Relaxed structures: Pbcn W2C(010) on 4H SiC(10-10)

4 cells of W2C(010) on 3 of SiC(10-10), with [100] along [1-210]; the film is strained by −2.0% and −3.1% in the plane and +2.6% along its normal. The learned potential PET-MAD placed the film on the substrate, for up to three pairs of terminations. DFT then relaxed up to 6 Å on each side of the interface, with the rest of the substrate held and the rest of the film rigid, and the same atoms of each slab alone.

The interface (116 C, 84 Si and 64 W atoms), relaxed in r2SCAN+rVV10:
264
Lattice="9.2219 0 0 0 10.0628 0 0 0 43.2" pbc="T T F"
C 1.535 0.694 6.511
C 4.609 0.694 6.511
C 7.683 0.694 6.511
Si 1.536 2.399 6.573
Si 4.61 2.399 6.573
Si 7.684 2.399 6.573
C 3.072 3.258 7.13
C 6.146 3.258 7.13
C 9.22 3.258 7.13
Si 3.072 9.985 7.12
Si 6.146 9.985 7.12
Si 9.22 9.985 7.12
Si 3.072 5.066 7.426
Si 6.146 5.066 7.426
Si 9.22 5.066 7.426
C 3.071 8.194 7.357
C 6.146 8.194 7.357
C 9.22 8.194 7.357
Si 1.535 7.62 8.092
Si 4.609 7.62 8.092
Si 7.683 7.62 8.092
C 1.536 5.689 8.164
C 4.61 5.689 8.164
C 7.684 5.689 8.164
C 3.073 0.627 9.038
C 6.147 0.627 9.038
C 9.221 0.627 9.038
Si 0 2.467 9.073
Si 3.074 2.467 9.073
Si 6.148 2.467 9.073
Si 1.536 0.002 9.909
Si 4.61 0.002 9.909
Si 7.684 0.002 9.909
C 1.536 3.169 9.896
C 4.61 3.169 9.896
C 7.684 3.169 9.896
C 1.536 8.179 9.945
C 4.61 8.179 9.945
C 7.684 8.179 9.945
Si 1.537 5.047 9.969
Si 4.611 5.047 9.969
Si 7.685 5.047 9.969
C -0.001 5.664 10.813
C 3.073 5.664 10.813
C 6.147 5.664 10.813
Si 0 7.579 10.807
Si 3.074 7.579 10.807
Si 6.148 7.579 10.807
C 1.537 0.625 11.703
C 4.611 0.625 11.703
C 7.685 0.625 11.703
Si 1.537 2.516 11.703
Si 4.611 2.516 11.703
Si 7.685 2.516 11.703
Si 0 0.001 12.59
Si 3.074 0.001 12.59
Si 6.148 0.001 12.59
C 0 3.147 12.59
C 3.074 3.147 12.59
C 6.148 3.147 12.59
Si 0 5.033 12.59
Si 3.074 5.033 12.59
Si 6.148 5.033 12.59
C 0 8.178 12.59
C 3.074 8.178 12.59
C 6.148 8.178 12.59
C 1.537 5.656 13.477
C 4.611 5.656 13.477
C 7.685 5.656 13.477
Si 1.537 7.548 13.477
Si 4.611 7.548 13.477
Si 7.685 7.548 13.477
C 0 0.625 14.365
C 3.074 0.625 14.365
C 6.148 0.625 14.365
Si 0 2.516 14.365
Si 3.074 2.516 14.365
Si 6.148 2.516 14.365
Si 1.537 0.001 15.252
Si 4.611 0.001 15.252
Si 7.685 0.001 15.252
C 1.537 3.147 15.252
C 4.611 3.147 15.252
C 7.685 3.147 15.252
Si 1.537 5.033 15.252
Si 4.611 5.033 15.252
Si 7.685 5.033 15.252
C 1.537 8.178 15.252
C 4.611 8.178 15.252
C 7.685 8.178 15.252
C 0 5.656 16.14
C 3.074 5.656 16.14
C 6.148 5.656 16.14
Si 0 7.548 16.14
Si 3.074 7.548 16.14
Si 6.148 7.548 16.14
C 1.537 0.625 17.027
C 4.611 0.625 17.027
C 7.685 0.625 17.027
Si 1.537 2.516 17.027
Si 4.611 2.516 17.027
Si 7.685 2.516 17.027
Si 0 0.001 17.914
Si 3.074 0.001 17.914
Si 6.148 0.001 17.914
C 0 3.147 17.914
C 3.074 3.147 17.914
C 6.148 3.147 17.914
Si 0 5.033 17.914
Si 3.074 5.033 17.914
Si 6.148 5.033 17.914
C 0 8.178 17.914
C 3.074 8.178 17.914
C 6.148 8.178 17.914
C 1.537 5.656 18.802
C 4.611 5.656 18.802
C 7.685 5.656 18.802
Si 1.537 7.548 18.802
Si 4.611 7.548 18.802
Si 7.685 7.548 18.802
C 0.009 0.621 19.704
C 3.096 0.624 19.711
C 6.151 0.628 19.707
Si 0.01 2.51 19.711
Si 3.098 2.514 19.718
Si 6.153 2.519 19.728
Si 1.55 4.992 20.539
Si 7.71 5.007 20.545
C 1.543 8.194 20.531
Si 1.553 0.013 20.602
Si 4.627 0.03 20.631
Si 7.69 0.015 20.6
C 1.564 3.116 20.585
C 7.692 3.131 20.609
Si 4.619 5.017 20.569
C 4.643 8.203 20.58
C 7.691 8.187 20.58
C 4.625 3.136 20.669
C 0.028 5.638 21.395
C 3.065 5.676 21.393
C 6.184 5.68 21.399
Si 0.032 7.524 21.393
Si 3.076 7.541 21.353
Si 6.167 7.553 21.455
C 1.568 0.604 22.402
C 7.684 0.609 22.381
Si 1.575 2.496 22.418
Si 7.712 2.493 22.449
C 4.622 0.651 22.487
Si 4.629 2.564 22.573
Si 0.057 4.894 23.116
Si 6.195 4.972 23.107
C 0.022 8.126 23.13
C 3.08 8.132 23.074
C 0.06 3.087 23.186
Si 3.063 5.076 23.155
C 3.031 3.267 23.312
Si 3.062 10.005 23.336
Si 9.22 10.026 23.312
Si 6.194 0.044 23.377
C 6.222 3.179 23.369
C 6.159 8.184 23.396
C 4.693 5.684 23.875
Si 7.78 7.372 23.945
C 7.763 5.509 24.006
Si 4.513 7.504 24.015
C 1.483 5.626 24.137
Si 1.559 7.588 24.069
W 2.346 3.959 25.541
C 3.443 2.331 25.648
W 7.017 4.077 25.572
W 9.057 0.777 25.75
C 7.933 2.392 25.737
C 3.531 7.441 25.726
W 4.523 0.709 25.757
W 9.183 5.781 25.811
C 8.053 7.5 25.781
W 6.955 9.202 25.761
W 4.411 5.624 25.894
W 2.442 9.154 25.908
C 1.214 4.927 27.219
C 5.826 4.858 27.186
C 1.091 9.988 27.216
W 2.295 1.602 27.308
W 4.566 3.198 27.27
W 9.175 3.291 27.287
W 9.187 8.273 27.319
C 5.75 9.967 27.255
W 6.931 1.573 27.38
W 2.365 6.593 27.374
W 6.939 6.578 27.362
W 4.593 8.264 27.382
W 4.53 0.734 28.774
W 9.185 0.737 28.819
C 1.128 2.431 28.827
C 5.729 2.403 28.843
W 2.321 4.099 28.805
W 6.931 4.08 28.8
W 4.606 5.734 28.848
W 9.165 5.77 28.793
W 2.322 9.129 28.817
W 6.96 9.122 28.796
C 1.142 7.44 28.851
C 5.786 7.431 28.869
W 2.276 1.571 30.386
W 6.877 1.56 30.402
W 4.624 3.245 30.396
W 0.02 3.26 30.39
C 3.451 4.917 30.406
C 8.065 4.926 30.398
W 2.283 6.598 30.391
W 6.884 6.593 30.413
W 0.03 8.284 30.404
W 4.621 8.281 30.382
C 3.449 9.96 30.401
C 8.065 9.952 30.406
W 0.027 0.724 31.94
W 4.638 0.724 31.94
C 3.453 2.409 31.909
C 8.064 2.409 31.909
W 2.266 4.094 31.94
W 6.877 4.094 31.94
W 0.027 5.755 31.94
W 4.638 5.755 31.94
C 3.453 7.441 31.909
C 8.064 7.441 31.909
W 2.266 9.125 31.94
W 6.877 9.125 31.94
W 2.328 1.579 33.483
W 6.939 1.579 33.483
W 4.577 3.242 33.481
W 9.188 3.242 33.481
C 1.147 4.927 33.506
C 5.758 4.927 33.506
W 2.328 6.61 33.483
W 6.939 6.61 33.483
W 4.577 8.273 33.481
W 9.188 8.273 33.481
C 1.147 9.958 33.506
C 5.758 9.958 33.506
W 4.572 0.728 35.036
W 9.183 0.728 35.036
C 1.147 2.41 35.034
C 5.757 2.41 35.034
W 2.334 4.088 35.034
W 6.945 4.088 35.034
W 4.572 5.759 35.036
W 9.183 5.759 35.036
C 1.147 7.441 35.034
C 5.757 7.441 35.034
W 2.334 9.119 35.034
W 6.945 9.119 35.034
W 2.446 1.56 36.447
W 7.057 1.56 36.447
W 4.455 3.256 36.445
W 9.066 3.256 36.445
W 2.446 6.592 36.447
W 7.057 6.592 36.447
W 4.455 8.287 36.445
W 9.066 8.287 36.445
C 3.451 4.925 36.748
C 8.062 4.925 36.748
C 3.451 9.956 36.748
C 8.062 9.956 36.748

The strained slab of Pbcn W2C(010) alone (32 C and 64 W atoms), relaxed in r2SCAN+rVV10:
96
Lattice="9.2219 0 0 0 10.0628 0 0 0 25.6" pbc="T T F"
C 3.582 2.379 7.178
C 8.193 2.379 7.178
C 3.582 7.411 7.178
C 8.193 7.411 7.178
W 4.566 0.698 7.495
W 9.177 0.698 7.495
W 2.598 4.062 7.494
W 7.209 4.062 7.494
W 4.566 5.729 7.495
W 9.177 5.729 7.495
W 2.598 9.093 7.494
W 7.209 9.093 7.494
C 1.277 4.896 8.888
C 5.888 4.896 8.888
C 1.277 9.927 8.888
C 5.888 9.927 8.888
W 2.481 1.531 8.956
W 7.091 1.531 8.956
W 0.073 3.228 8.956
W 4.684 3.228 8.956
W 2.481 6.563 8.956
W 7.091 6.563 8.956
W 0.073 8.259 8.956
W 4.684 8.259 8.956
W 0.093 0.703 10.452
W 4.705 0.703 10.452
C 1.277 2.38 10.459
C 5.888 2.38 10.459
W 2.46 4.057 10.452
W 7.071 4.057 10.452
W 0.093 5.734 10.452
W 4.705 5.734 10.452
C 1.277 7.411 10.459
C 5.888 7.411 10.459
W 2.46 9.088 10.452
W 7.071 9.088 10.452
W 2.401 1.542 12.032
W 7.012 1.542 12.032
W 0.153 3.218 12.032
W 4.764 3.218 12.032
C 3.582 4.895 12.045
C 8.193 4.895 12.045
W 2.401 6.573 12.032
W 7.012 6.573 12.032
W 0.153 8.249 12.032
W 4.764 8.249 12.032
C 3.582 9.927 12.045
C 8.193 9.927 12.045
C 3.583 2.38 13.55
C 8.194 2.38 13.55
C 3.583 7.412 13.55
C 8.194 7.412 13.55
W 0.157 0.695 13.581
W 4.768 0.695 13.581
W 2.396 4.065 13.58
W 7.007 4.065 13.58
W 0.157 5.726 13.581
W 4.768 5.726 13.581
W 2.396 9.096 13.58
W 7.007 9.096 13.58
W 2.458 1.55 15.123
W 7.069 1.55 15.123
W 0.096 3.213 15.122
W 4.707 3.213 15.122
C 1.277 4.898 15.146
C 5.888 4.898 15.146
W 2.458 6.581 15.123
W 7.069 6.581 15.123
W 0.096 8.244 15.122
W 4.707 8.244 15.122
C 1.277 9.929 15.146
C 5.888 9.929 15.146
W 0.091 0.699 16.677
W 4.702 0.699 16.677
C 1.276 2.381 16.675
C 5.888 2.381 16.675
W 2.464 4.059 16.674
W 7.075 4.059 16.674
W 0.091 5.73 16.677
W 4.702 5.73 16.677
C 1.276 7.412 16.675
C 5.888 7.412 16.675
W 2.464 9.09 16.674
W 7.075 9.09 16.674
W 2.576 1.531 18.088
W 7.187 1.531 18.088
W 4.585 3.227 18.085
W 9.196 3.227 18.085
W 2.576 6.562 18.088
W 7.187 6.562 18.088
W 4.585 8.258 18.085
W 9.196 8.258 18.085
C 3.581 4.896 18.388
C 8.193 4.896 18.388
C 3.581 9.927 18.388
C 8.193 9.927 18.388

The interface (116 C, 84 Si and 64 W atoms), relaxed in r2SCAN+rVV10:
264
Lattice="9.2219 0 0 0 10.0628 0 0 0 43.2" pbc="T T F"
C 1.535 0.694 6.521
C 4.609 0.694 6.521
C 7.683 0.694 6.521
Si 1.536 2.399 6.583
Si 4.61 2.399 6.583
Si 7.684 2.399 6.583
C 3.072 3.258 7.14
C 6.146 3.258 7.14
C 9.22 3.258 7.14
Si 3.072 9.985 7.13
Si 6.146 9.985 7.13
Si 9.22 9.985 7.13
Si 3.072 5.066 7.436
Si 6.146 5.066 7.436
Si 9.22 5.066 7.436
C 3.071 8.194 7.367
C 6.146 8.194 7.367
C 9.22 8.194 7.367
Si 1.535 7.62 8.102
Si 4.609 7.62 8.102
Si 7.683 7.62 8.102
C 1.536 5.689 8.174
C 4.61 5.689 8.174
C 7.684 5.689 8.174
C 3.073 0.627 9.048
C 6.147 0.627 9.048
C 9.221 0.627 9.048
Si 0 2.467 9.083
Si 3.074 2.467 9.083
Si 6.148 2.467 9.083
Si 1.536 0.002 9.919
Si 4.61 0.002 9.919
Si 7.684 0.002 9.919
C 1.536 3.169 9.906
C 4.61 3.169 9.906
C 7.684 3.169 9.906
Si 1.537 5.047 9.979
Si 4.611 5.047 9.979
Si 7.685 5.047 9.979
C 1.536 8.179 9.956
C 4.61 8.179 9.956
C 7.684 8.179 9.956
C -0.001 5.664 10.823
C 3.073 5.664 10.823
C 6.147 5.664 10.823
Si 0 7.579 10.817
Si 3.074 7.579 10.817
Si 6.148 7.579 10.817
C 1.537 0.625 11.713
C 4.611 0.625 11.713
C 7.685 0.625 11.713
Si 1.537 2.516 11.713
Si 4.611 2.516 11.713
Si 7.685 2.516 11.713
Si 0 0.001 12.6
Si 3.074 0.001 12.6
Si 6.148 0.001 12.6
C 0 3.147 12.6
C 3.074 3.147 12.6
C 6.148 3.147 12.6
Si 0 5.033 12.6
Si 3.074 5.033 12.6
Si 6.148 5.033 12.6
C 0 8.178 12.6
C 3.074 8.178 12.6
C 6.148 8.178 12.6
C 1.537 5.656 13.487
C 4.611 5.656 13.487
C 7.685 5.656 13.487
Si 1.537 7.548 13.487
Si 4.611 7.548 13.487
Si 7.685 7.548 13.487
C 0 0.625 14.375
C 3.074 0.625 14.375
C 6.148 0.625 14.375
Si 0 2.516 14.375
Si 3.074 2.516 14.375
Si 6.148 2.516 14.375
Si 1.537 0.001 15.262
Si 4.611 0.001 15.262
Si 7.685 0.001 15.262
C 1.537 3.147 15.262
C 4.611 3.147 15.262
C 7.685 3.147 15.262
Si 1.537 5.033 15.262
Si 4.611 5.033 15.262
Si 7.685 5.033 15.262
C 1.537 8.178 15.262
C 4.611 8.178 15.262
C 7.685 8.178 15.262
C 0 5.656 16.149
C 3.074 5.656 16.149
C 6.148 5.656 16.149
Si 0 7.548 16.149
Si 3.074 7.548 16.149
Si 6.148 7.548 16.149
C 1.537 0.625 17.037
C 4.611 0.625 17.037
C 7.685 0.625 17.037
Si 1.537 2.516 17.037
Si 4.611 2.516 17.037
Si 7.685 2.516 17.037
Si 0 0.001 17.924
Si 3.074 0.001 17.924
Si 6.148 0.001 17.924
C 0 3.147 17.924
C 3.074 3.147 17.924
C 6.148 3.147 17.924
Si 0 5.033 17.924
Si 3.074 5.033 17.924
Si 6.148 5.033 17.924
C 0 8.178 17.924
C 3.074 8.178 17.924
C 6.148 8.178 17.924
C 1.537 5.656 18.812
C 4.611 5.656 18.812
C 7.685 5.656 18.812
Si 1.537 7.548 18.812
Si 4.611 7.548 18.812
Si 7.685 7.548 18.812
C 0.01 0.634 19.72
C 3.072 0.627 19.716
C 6.155 0.626 19.719
Si 0.009 2.522 19.742
Si 3.068 2.516 19.728
Si 6.151 2.513 19.725
C 4.622 8.195 20.543
Si 1.544 0.037 20.635
Si 4.611 0.016 20.615
Si 7.696 0.022 20.621
C 4.602 3.124 20.6
C 7.692 3.137 20.631
Si 1.55 5.021 20.58
Si 4.617 5 20.56
Si 7.674 5.013 20.557
C 1.524 8.208 20.574
C 7.694 8.196 20.578
C 1.544 3.142 20.678
C 6.145 5.643 21.42
C 3.099 5.677 21.418
C 9.206 5.691 21.397
Si 3.083 7.546 21.357
Si 6.144 7.533 21.403
Si -0.001 7.568 21.44
C 4.604 0.611 22.412
C 7.715 0.624 22.418
Si 4.606 2.497 22.429
C 1.565 0.661 22.476
Si 7.69 2.504 22.477
Si 1.561 2.569 22.575
Si 9.213 5.013 23.105
C 6.17 8.148 23.135
C 3.094 8.151 23.072
C 6.112 3.097 23.217
Si 6.138 4.918 23.16
Si 3.111 5.077 23.194
C 3.162 3.266 23.326
C 0.015 8.203 23.323
Si 6.157 10.049 23.349
Si 0.011 0.052 23.37
C 9.2 3.202 23.385
Si 3.118 10.025 23.378
C 1.491 5.693 23.906
Si 7.644 7.407 23.949
C 7.661 5.534 24.043
Si 1.634 7.524 23.951
Si 4.614 7.588 24.025
C 4.708 5.652 24.15
W 8.655 4.014 25.539
C 2.8 2.423 25.607
W 4.018 4.028 25.605
C 7.474 2.486 25.703
C 2.785 7.56 25.709
W 1.609 0.874 25.831
W 6.232 0.936 25.77
C 7.451 7.597 25.774
W 8.747 9.17 25.81
W 6.186 5.951 25.89
W 1.638 5.929 25.971
W 4.102 9.116 25.972
C 2.797 0.032 27.232
W 4.033 1.672 27.235
W 1.644 3.324 27.193
W 6.257 3.369 27.235
C 2.929 4.936 27.173
C 7.497 4.998 27.154
C 7.446 10.052 27.151
W 8.639 1.659 27.278
W 3.996 6.666 27.349
W 8.673 6.658 27.263
W 1.672 8.377 27.349
W 6.245 8.377 27.265
W 6.337 0.807 28.811
C 0.532 2.516 28.832
C 5.149 2.494 28.82
W 3.955 4.163 28.849
W 8.56 4.191 28.796
W 6.324 5.827 28.809
W 8.562 9.23 28.8
W 1.71 0.839 28.857
W 1.73 5.812 28.868
C 0.518 7.511 28.855
C 5.147 7.543 28.858
W 3.931 9.237 28.855
W 6.347 3.335 30.341
C 0.51 5.006 30.347
C 5.142 5.005 30.34
C 0.521 10.047 30.343
C 5.149 10.052 30.342
W 3.963 1.679 30.374
W 8.554 1.659 30.354
W 1.7 3.326 30.379
W 3.968 6.703 30.385
W 8.567 6.704 30.374
W 1.704 8.353 30.381
W 6.322 8.361 30.376
W 1.646 0.811 31.926
W 6.257 0.811 31.926
C 2.834 2.499 31.945
C 7.445 2.499 31.945
W 4.024 4.184 31.928
W 8.635 4.184 31.928
W 1.646 5.842 31.926
W 6.257 5.842 31.926
C 2.834 7.531 31.945
C 7.445 7.531 31.945
W 4.024 9.216 31.928
W 8.635 9.216 31.928
C 2.836 5.013 33.449
C 7.447 5.013 33.449
C 2.836 10.045 33.449
C 7.447 10.045 33.449
W 4.022 1.681 33.458
W 8.633 1.681 33.458
W 1.646 3.315 33.458
W 6.257 3.315 33.458
W 4.022 6.713 33.458
W 8.633 6.713 33.458
W 1.646 8.346 33.458
W 6.257 8.346 33.458
W 1.751 0.83 35.055
W 6.362 0.83 35.055
C 0.528 2.496 35.083
C 5.139 2.496 35.083
W 3.916 4.164 35.06
W 8.527 4.164 35.06
W 1.751 5.861 35.055
W 6.362 5.861 35.055
C 0.528 7.527 35.083
C 5.139 7.527 35.083
W 3.916 9.195 35.06
W 8.527 9.195 35.06
W 3.885 1.528 36.356
W 8.496 1.528 36.356
W 1.774 3.468 36.36
W 6.385 3.468 36.36
W 3.885 6.559 36.356
W 8.496 6.559 36.356
W 1.774 8.499 36.36
W 6.385 8.499 36.36
C 0.53 5.017 36.736
C 5.141 5.017 36.736
C 0.53 10.048 36.736
C 5.141 10.048 36.736

The strained slab of Pbcn W2C(010) alone (32 C and 64 W atoms), relaxed in r2SCAN+rVV10:
96
Lattice="9.2219 0 0 0 10.0628 0 0 0 25.6" pbc="T T F"
C 2.538 2.387 7.229
C 7.149 2.387 7.229
C 2.538 7.419 7.229
C 7.149 7.419 7.229
W 1.304 0.837 7.597
W 5.914 0.837 7.597
W 3.773 3.937 7.597
W 8.384 3.936 7.597
W 1.304 5.869 7.597
W 5.915 5.869 7.597
W 3.773 8.968 7.597
W 8.384 8.968 7.597
W 3.757 1.543 8.883
W 8.368 1.544 8.883
W 1.32 3.231 8.882
W 5.931 3.231 8.882
C 2.538 4.903 8.871
C 7.149 4.903 8.871
W 3.757 6.575 8.882
W 8.368 6.575 8.882
W 1.32 8.262 8.883
W 5.931 8.262 8.883
C 2.538 9.934 8.871
C 7.149 9.934 8.871
W 1.434 0.688 10.5
W 6.045 0.688 10.5
C 0.233 2.387 10.481
C 4.844 2.387 10.481
W 3.643 4.086 10.5
W 8.254 4.086 10.5
W 1.434 5.72 10.5
W 6.045 5.72 10.5
C 0.233 7.418 10.481
C 4.844 7.418 10.481
W 3.643 9.117 10.5
W 8.254 9.117 10.5
W 3.663 1.566 12.037
W 8.274 1.566 12.037
W 1.414 3.208 12.036
W 6.025 3.208 12.036
C 0.233 4.903 12
C 4.844 4.903 12
W 3.663 6.598 12.037
W 8.274 6.598 12.037
W 1.414 8.24 12.036
W 6.024 8.24 12.036
C 0.233 9.934 12
C 4.844 9.934 12
W 1.35 0.7 13.583
W 5.961 0.7 13.583
C 2.538 2.388 13.602
C 7.149 2.388 13.602
W 3.728 4.073 13.584
W 8.339 4.073 13.584
W 1.35 5.731 13.583
W 5.961 5.731 13.583
C 2.538 7.42 13.602
C 7.149 7.42 13.602
W 3.728 9.105 13.584
W 8.339 9.105 13.584
W 3.726 1.57 15.114
W 8.337 1.57 15.114
W 1.35 3.204 15.115
W 5.961 3.204 15.115
C 2.54 4.902 15.106
C 7.151 4.902 15.106
W 3.726 6.602 15.114
W 8.337 6.602 15.114
W 1.35 8.235 15.115
W 5.961 8.235 15.115
C 2.54 9.934 15.106
C 7.151 9.934 15.106
W 1.455 0.719 16.711
W 6.066 0.719 16.711
C 0.232 2.385 16.74
C 4.843 2.385 16.74
W 3.62 4.053 16.716
W 8.231 4.053 16.716
W 1.455 5.75 16.711
W 6.066 5.75 16.711
C 0.232 7.416 16.74
C 4.843 7.416 16.74
W 3.62 9.084 16.716
W 8.231 9.084 16.716
W 3.589 1.417 18.012
W 8.2 1.417 18.012
W 1.478 3.357 18.016
W 6.089 3.357 18.016
W 3.589 6.448 18.012
W 8.2 6.448 18.012
W 1.478 8.388 18.016
W 6.089 8.388 18.016
C 0.234 4.906 18.392
C 4.845 4.906 18.392
C 0.234 9.937 18.392
C 4.845 9.937 18.392
